K2PtP2 (Cmcm)

This crystal was built from Cs2PtP2 (Cmcm; itself a constructed crystal) by replacing Cs by K.

Method
r2SCAN: meta-GGA DFT (our DFT code), gave the structure
HSE06: hybrid DFT (our DFT code), at the r2SCAN geometry
PBEsol: plane-wave DFT (VASP), relaxed for itself

Computing times, on virtual CPUs of a shared AMD EPYC server
Method | k-points | One run
r2SCAN (our DFT code) | 5×5×5 | 55 s on 1 CPU
r2SCAN (VASP) | 5×5×5 | not given
PBEsol (VASP) | 5×5×5 | not given
SCAN (VASP) | 5×5×5 | not given
SCAN+rVV10 (VASP) | 5×5×5 | not given
revM06 (VASP) | 3×3×3 | not given
HSE06 (our DFT code) | 5×5×5 | 53 s on 4 CPUs
One run is the wall time to compute the 10-atom cell from scratch, at fixed geometry with those k-points, plus any analysis of its bands, orbitals and charges, which differs between methods.

Spin-orbit coupling is left out of the properties listed below, though the crystal holds Pt. The formation energy's elemental references include orthorhombic P.

Properties
Method | Band gap (eV) | Formation energy (eV/atom) | Volume per atom (Å³) | Harmonic-mean electron mass (m_e)
r2SCAN | 0.79 | −0.657 | 26.44 | n/a
HSE06 | 1.31 | n/a | n/a | 0.234
PBEsol | 0.47 | −0.526 | 25.78 | n/a

In r2SCAN the gap is indirect; the valence edge is mainly Pt d. revM06 typically makes a semiconductor's gap 1.3 eV too wide. The hybrid revM06 in the program VASP disagrees on the band gap, giving 2.93 eV. LDA in our DFT code has no result, as its electronic state failed the program's own checks.

Stability
At 0 K, the machine-learned potential PET-OMAD-S finds no imaginary vibration in a supercell of 80 atoms.

Structure
data_K2PtP2
_symmetry_space_group_name_H-M 'Cmcm'
_symmetry_Int_Tables_number 63
_cell_length_a 6.298
_cell_length_b 13.98
_cell_length_c 6.007
_cell_angle_alpha 90
_cell_angle_beta 90
_cell_angle_gamma 90
loop_
_atom_site_label
_atom_site_fract_x
_atom_site_fract_y
_atom_site_fract_z
P1 0.1732 0.1096 0.25
K1 0 0.2094 0.75
K2 0 0.4234 0.25
Pt1 0 0 0